Relaxed surfaces of Ti4Si2Te (Cmce)

Miller indices refer to the conventional cell with roughly a = 20.7 Å, b = 6.7 Å, c = 6.7 Å. A slab's termination, or an adsorbate's site, needn't be the most stable one. Unless it was free, the lattice is the bulk crystal's, which may come from another functional.

A (312) slab (32 Si, 16 Te and 64 Ti atoms), relaxed in r2SCAN:
112
Lattice="12.7565 0 0 -5.6509 13.2839 0 0 0 27.4614" pbc="T T F"
Ti -0.577 3.658 7.69
Te 5.972 8.813 8.38
Si -0.634 5.938 8.533
Ti -1.695 8.358 8.484
Si 10.265 2.467 8.556
Te 1.552 2.595 8.921
Ti 9.794 5.006 8.977
Te -4.57 12.204 9.03
Ti 9.153 0.165 9.172
Si 0.767 7.727 9.173
Ti 3.225 8.571 9.249
Ti -2.012 11.125 9.25
Si 2.556 11.025 9.27
Ti 12.048 0.952 9.662
Ti 1.599 5.326 9.666
Ti 8.42 9.463 9.673
Si 7.609 4.027 9.952
Ti 7.042 6.538 10.1
Si 9.44 7.25 10.09
Ti 5.069 11.023 10.056
Ti -0.845 3.851 10.329
Te 4.157 6.187 10.315
Ti 3.054 0.454 10.404
Ti 6.534 1.587 10.484
Ti 0.474 9.884 10.54
Si -0.24 12.473 10.47
Si -2.011 9.179 10.792
Ti 9.339 2.353 10.979
Ti -0.957 6.788 11.061
Te 4.264 2.821 11.22
Si 4.726 13.216 11.333
Si 3.03 9.938 11.359
Ti 2.297 12.459 11.489
Ti 1.875 7.539 11.648
Ti 9.254 5.244 11.725
Ti 1.404 2.638 11.789
Te 6.899 10.012 11.927
Si 11.735 1.827 12.015
Si 0.759 5.145 11.996
Ti -2.191 11.372 11.999
Ti 7.082 12.76 12.219
Ti 6.725 3.722 12.345
Ti 4.702 8.23 12.291
Ti 9.073 8.201 12.461
Si 0.246 11.337 12.749
Ti 5.229 0.54 12.781
Si 7.668 1.378 12.782
Ti 3.257 5.037 12.754
Te 6.931 6.491 12.822
Ti 4.549 11.221 13.048
Te 2.392 0.416 13.098
Ti -0.816 8.934 13.099
Ti -1.281 4.018 13.263
Si -1.964 6.567 13.42
Si 9.031 3.266 13.462
Ti 2.005 9.718 13.672
Ti 10.045 0.835 13.79
Si 1.257 3.985 14.041
Si 3.019 7.286 13.999
Ti 0.575 6.535 14.199
Ti 0.109 1.619 14.363
Te -3.099 10.136 14.363
Ti 1.85 12.616 14.414
Te 5.119 4.062 14.639
Ti 8.793 5.516 14.707
Si 4.382 9.174 14.679
Ti 6.821 10.013 14.68
Si 6.153 12.499 14.712
Ti 2.977 2.351 15
Ti 5.325 6.83 15.117
Ti 7.348 2.323 15.17
Ti -0.683 11.076 15.243
Si 0.315 8.726 15.447
Te 5.151 0.54 15.535
Si -1.465 5.407 15.466
Ti -4.166 12.464 15.463
Ti 2.796 5.309 15.736
Ti -2.111 7.914 15.672
Ti 10.175 3.013 15.813
Ti 4.102 11.377 15.972
Si 9.02 0.614 16.102
Si 1.673 10.621 16.128
Te 7.786 7.732 16.241
Ti 0.25 3.765 16.401
Ti 2.711 8.2 16.483
Si 1.305 1.374 16.67
Ti 11.576 0.669 16.921
Ti 5.516 8.965 16.977
Si 6.639 11.363 16.991
Te 7.893 4.365 17.146
Ti 0.138 6.702 17.132
Ti -3.761 10.098 17.058
Si 2.61 3.302 17.371
Ti 5.008 4.015 17.362
Ti 1.33 12.813 17.406
Si 4.441 6.525 17.509
Ti 3.63 1.089 17.789
Ti 10.451 5.227 17.795
Ti 0.002 9.601 17.8
Ti 8.825 1.982 18.212
Ti -4.346 12.712 18.212
Si 3.843 12.812 18.191
Si 11.283 2.825 18.289
Ti 2.896 10.387 18.289
Te -1.787 11.632 18.432
Ti 2.256 5.547 18.485
Te -2.259 7.958 18.541
Si -0.073 4.615 18.928
Si 1.785 8.085 18.905
Ti 0.989 2.194 18.977
Te 6.078 1.74 19.082
Ti -0.13 6.894 19.771

A (021) slab (32 Si, 16 Te and 64 Ti atoms), relaxed in r2SCAN:
112
Lattice="12.7565 0 0 -3.888 12.1495 0 0 0 26.7519" pbc="T T F"
Te -0.075 9.677 7.145
Ti -2.391 11.032 7.544
Si 6.416 5.97 7.744
Si 8.621 9.131 7.722
Si 3.671 7.957 7.809
Si 5.952 10.992 7.836
Te -0.927 6.247 8.309
Te 6.326 1.092 8.356
Ti 8.764 6.645 8.356
Ti 6.127 8.443 8.433
Ti 3.566 10.406 8.402
Ti 3.931 2.642 8.939
Ti 6.657 3.783 8.878
Ti 1.44 7.706 8.862
Ti 1.23 1.699 8.961
Ti 1.305 4.571 8.984
Ti 4.153 5.73 8.985
Ti 0.027 11.779 9.003
Ti 11.297 3.659 9.063
Ti -2.026 8.99 9.243
Ti 9.125 0.69 9.39
Ti 7.988 10.994 9.469
Si 11.577 1.325 9.968
Si 8.259 8.467 10.023
Si -2.31 11.447 10.003
Si 5.495 10.398 10.073
Te 8.92 4.531 10.15
Ti 6.637 6.352 10.393
Ti 3.988 8.274 10.435
Te 1.69 10.015 10.385
Si 5.088 4.17 10.719
Si 2.355 6.191 10.704
Si 2.94 1.147 10.79
Si 0.213 3.13 10.819
Ti 5.423 1.643 11.226
Ti -0.117 5.634 11.22
Ti 2.626 3.626 11.38
Ti 10.628 2.823 11.835
Ti 9.188 6.895 11.825
Te -1.112 8.235 11.763
Ti 6.524 8.937 11.842
Ti 0.585 0.805 11.942
Te 8.201 1.478 11.866
Ti 9.349 9.961 11.89
Ti 3.825 10.911 11.914
Ti -0.57 10.961 11.857
Ti 6.655 11.932 11.889
Ti 7.154 4.117 12.311
Ti 4.43 6.111 12.394
Ti 1.712 8.08 12.386
Si 4.72 3.522 13.008
Si 1.908 5.573 13.004
Si 6.888 6.576 12.974
Si 4.156 8.593 13.02
Ti 3.142 1.444 13.365
Ti 0.42 3.436 13.387
Te 10.86 5.102 13.354
Te 1.57 11.927 13.398
Si 11.598 1.357 13.744
Si 8.275 8.436 13.731
Si -2.234 11.456 13.748
Si 5.543 10.453 13.778
Ti 9.164 0.763 14.441
Ti -2.038 8.949 14.366
Ti 8.001 10.918 14.358
Ti 2.976 4.074 14.81
Ti 8.606 6.118 14.838
Ti 5.691 2.057 14.917
Te 8.118 3.402 14.886
Ti 5.775 5.097 14.863
Ti 0.244 6.068 14.895
Ti 3.081 7.068 14.862
Ti 5.906 8.093 14.91
Ti 3.242 10.134 14.927
Te 0.785 8.794 14.989
Ti 0.936 1.254 15.372
Ti 10.895 3.236 15.526
Ti -0.209 11.395 15.532
Si 3.348 1.75 15.933
Si 11.23 0.71 16.033
Si 0.622 3.733 15.962
Si -2.681 10.838 16.048
Ti 8.442 8.755 16.317
Te -2.016 7.015 16.367
Ti 5.793 10.677 16.359
Te 7.398 0.349 16.601
Si 1.984 5.583 16.748
Si 6.936 6.631 16.679
Si 4.172 8.563 16.729
Si 4.741 3.554 16.784
Ti 4.443 6.035 17.283
Ti 7.193 4.189 17.362
Ti 1.7 8.04 17.509
Ti 5.021 1.22 17.689
Ti -0.354 5.25 17.749
Ti 2.257 0.308 17.768
Ti -0.369 2.237 17.813
Ti 2.331 3.181 17.791
Ti 8.278 11.299 17.767
Ti 9.661 1.096 17.874
Ti -1.766 9.323 17.89
Ti 8.864 6.623 18.35
Ti 6.303 8.586 18.319
Te 9.992 3.788 18.396
Ti 3.666 10.384 18.396
Te 0.601 10.782 18.443
Si 6.478 6.037 18.916
Si 8.759 9.072 18.943
Si 3.809 7.899 19.03
Si 6.014 11.059 19.008
Ti 2.064 5.998 19.208
Te -0.251 7.352 19.607

A (221) slab (32 Si, 16 Te and 64 Ti atoms), relaxed in r2SCAN:
112
Lattice="10.8407 0 0 -2.0956 14.8953 0 0 0 26.5355" pbc="T T F"
Te 1.956 9.546 7.079
Si 4.04 13.691 7.441
Si 5.56 2.65 7.489
Ti 4.351 0.463 7.589
Ti 2.366 12.002 8.123
Ti 8.327 5.686 8.221
Ti 2.708 7.204 8.233
Si 8.433 3.14 8.336
Te 0.098 6.267 8.394
Si 7.023 14.171 8.423
Ti 3.455 3.531 8.54
Ti 7.128 0.87 8.607
Ti 4.261 9.736 8.653
Te 0.302 13.777 8.746
Ti 6.005 7.556 9.064
Ti 5.354 12.413 9.198
Ti 10.033 1.399 9.365
Si 4.319 5.637 9.496
Ti 7.176 10.111 9.542
Si 4.911 1.798 9.631
Ti 6.303 4.009 9.593
Te -0.917 10.495 9.78
Ti 9.142 7.833 9.994
Ti 8.475 12.858 9.954
Ti 3.072 14.101 9.954
Ti 1.764 9.391 10.141
Te 1.3 3.228 10.184
Ti 9.544 4.475 10.337
Si 3.316 11.478 10.306
Si 3.797 7.841 10.354
Si 8.022 2.329 10.597
Si 7.492 5.999 10.563
Ti 2.814 0.889 10.73
Ti 2.055 5.942 10.691
Ti 6.16 14.568 10.967
Ti 1.053 12.322 11.201
Ti 4.016 3.635 11.288
Si 6.983 8.237 11.306
Si 6.543 11.941 11.325
Ti 4.971 9.808 11.437
Te 0.162 0.085 11.628
Ti 6.012 1.382 11.842
Ti 5.25 6.33 11.906
Te 0.265 7.695 11.926
Ti 8.213 10.243 12.282
Ti 7.207 4.091 12.359
Si 2.633 10.634 12.416
Ti 4.242 12.801 12.392
Si 2.159 14.343 12.365
Ti 9.143 1.816 12.844
Ti 8.493 6.777 12.793
Ti 2.948 8.054 12.778
Si 3.102 5.429 13.02
Si 3.697 1.717 13.063
Ti 1.647 3.264 13.139
Te 9.908 4.455 13.174
Te -0.8 12.078 13.362
Ti 7.461 13.27 13.396
Si 6.005 11.105 13.515
Si 5.41 14.817 13.473
Ti 0.615 9.757 13.742
Ti -0.035 14.717 13.691
Ti 6.16 8.48 13.757
Ti 4.866 3.732 14.143
Si 6.475 5.9 14.12
Si 6.948 2.19 14.171
Ti 1.901 12.443 14.176
Ti 0.895 6.291 14.254
Te 8.843 8.838 14.61
Ti 3.858 10.203 14.629
Ti 5.191 0.256 14.693
Te 0.2 1.553 14.907
Ti 4.137 6.726 15.099
Si 2.565 4.592 15.21
Si 2.125 8.296 15.23
Ti 5.092 12.898 15.248
Ti 8.055 4.211 15.335
Ti 2.948 1.965 15.568
Ti 8.389 0.749 15.805
Ti 7.053 10.592 15.845
Si 1.085 14.204 15.938
Si 1.616 10.534 15.972
Si 5.791 5.056 16.23
Si 5.311 8.693 16.181
Ti -0.436 12.059 16.198
Ti 7.344 7.143 16.395
Te 7.807 13.305 16.352
Ti -0.035 8.7 16.541
Ti 6.035 2.432 16.581
Ti 0.633 3.675 16.581
Te -0.816 6.039 16.756
Ti 2.804 12.524 16.942
Si 4.197 14.735 16.905
Ti 1.932 6.423 16.994
Si 4.789 10.897 17.039
Ti 1.17 0.239 17.17
Ti 3.754 4.121 17.338
Ti 3.103 8.977 17.471
Te 8.806 2.756 17.79
Ti 4.075 0.768 17.928
Ti 4.846 6.798 17.882
Ti 5.653 13.002 17.996
Si 2.085 2.362 18.113
Te 9.01 10.266 18.141
Si 0.674 13.394 18.199
Ti 6.4 9.329 18.302
Ti 0.78 10.847 18.315
Ti 6.742 4.532 18.413
Ti 6.852 1.175 18.946
Si 3.548 13.883 19.046
Si 5.068 2.843 19.094
Te 7.152 6.987 19.457
